Relaxed structures: P42/mnm IrO2(110) on R-3m GeSb2Te4(0001)

5 cells of IrO2(110) on 6 of GeSb2Te4(0001), with [1-1-2] along [1-210]; the film is strained by −0.9% and −4.7% in the plane and +1.3% along its normal. The learned potential PET-MAD placed the film on the substrate, for up to three pairs of terminations. DFT then relaxed up to 6 Å on each side of the interface, with the rest of the substrate held and the rest of the film rigid, and the same atoms of each slab alone.

The strained slab of P42/mnm IrO2(110) alone (40 Ir and 80 O atoms), relaxed in r2SCAN+rVV10:
120
Lattice="-8.5197 0 0 2.1299 -11.0674 0 0 0 25.6" pbc="T T F"
O -3.078 -10.062 6.734
O -5.208 -7.848 6.734
O -7.338 -5.635 6.734
O -0.948 -3.421 6.734
O -3.078 -1.208 6.734
O -0.712 -9.765 7.903
Ir -4.128 -8.941 7.934
O -2.841 -7.552 7.903
Ir -6.258 -6.728 7.934
O -4.971 -5.338 7.903
Ir 0.132 -4.514 7.934
O -7.101 -3.125 7.903
Ir -1.998 -2.301 7.934
O -0.711 -0.911 7.903
Ir -4.128 -0.087 7.934
O -5.417 -10.328 7.965
Ir 1.198 -10.044 8.031
O 0.973 -8.115 7.965
Ir -0.932 -7.83 8.031
O -1.157 -5.901 7.965
Ir -3.062 -5.617 8.031
O -3.287 -3.688 7.965
Ir -5.192 -3.403 8.031
O -5.417 -1.474 7.965
Ir -7.321 -1.19 8.031
O -3.073 -10.059 9.21
O -5.203 -7.846 9.21
O -7.333 -5.632 9.21
O -0.943 -3.419 9.21
O -3.073 -1.205 9.21
O 1.079 -10.162 9.95
O -1.05 -7.948 9.95
O -3.18 -5.735 9.95
O -5.31 -3.521 9.95
O -7.44 -1.308 9.95
O -5.025 -9.816 11.141
O 1.365 -7.603 11.141
O -0.765 -5.389 11.141
O -2.895 -3.176 11.141
O -5.025 -0.963 11.141
O -1.209 -10.378 11.208
Ir -3.114 -10.095 11.172
Ir 0.079 -8.992 11.191
O -3.339 -8.165 11.208
Ir -5.244 -7.881 11.172
Ir -2.05 -6.778 11.191
O -5.469 -5.951 11.208
Ir -7.374 -5.668 11.172
Ir -4.18 -4.565 11.191
O -7.599 -3.738 11.208
Ir -0.984 -3.454 11.172
Ir -6.31 -2.351 11.191
O -1.209 -1.524 11.208
Ir -3.114 -1.241 11.172
Ir -8.44 -0.138 11.191
O 1.152 -10.091 12.441
O -0.978 -7.877 12.441
O -3.108 -5.664 12.441
O -5.238 -3.45 12.441
O -7.368 -1.237 12.441
O -3.107 -10.088 13.159
O -5.237 -7.875 13.159
O -7.366 -5.661 13.159
O -0.977 -3.447 13.159
O -3.107 -1.234 13.159
O -5.461 -10.37 14.341
O 0.929 -8.157 14.341
O -1.201 -5.943 14.341
O -3.331 -3.73 14.341
O -5.461 -1.516 14.341
Ir 1.156 -10.085 14.411
Ir -4.178 -8.987 14.408
Ir -0.974 -7.872 14.411
Ir -6.308 -6.773 14.408
Ir -3.104 -5.659 14.411
Ir 0.082 -4.56 14.408
Ir -5.234 -3.445 14.411
Ir -2.048 -2.346 14.408
Ir -7.364 -1.232 14.411
Ir -4.178 -0.133 14.408
O -0.761 -9.815 14.482
O -2.891 -7.601 14.482
O -5.021 -5.388 14.482
O -7.151 -3.175 14.482
O -0.761 -0.961 14.482
O -3.191 -10.17 15.634
O -5.321 -7.956 15.634
O 1.069 -5.743 15.634
O -1.061 -3.529 15.634
O -3.191 -1.316 15.634
O 1.268 -9.986 16.363
O -0.862 -7.772 16.363
O -2.991 -5.559 16.363
O -5.121 -3.345 16.363
O -7.251 -1.132 16.363
O -1.133 -10.303 17.478
O -3.263 -8.089 17.478
O -5.393 -5.876 17.478
O -7.523 -3.663 17.478
O -1.133 -1.449 17.478
Ir -3.042 -10.021 17.552
Ir 0.157 -8.924 17.647
Ir -5.172 -7.808 17.552
Ir -1.973 -6.71 17.647
Ir -7.302 -5.594 17.552
Ir -4.103 -4.497 17.647
Ir -0.912 -3.381 17.552
Ir -6.233 -2.283 17.647
Ir -3.042 -1.167 17.552
Ir -8.363 -0.07 17.647
O -4.94 -9.734 17.854
O -7.07 -7.521 17.854
O -0.68 -5.307 17.854
O -2.81 -3.093 17.854
O -4.94 -0.88 17.854
O 1.126 -10.124 18.826
O -1.004 -7.91 18.826
O -3.134 -5.697 18.826
O -5.264 -3.483 18.826
O -7.394 -1.27 18.826
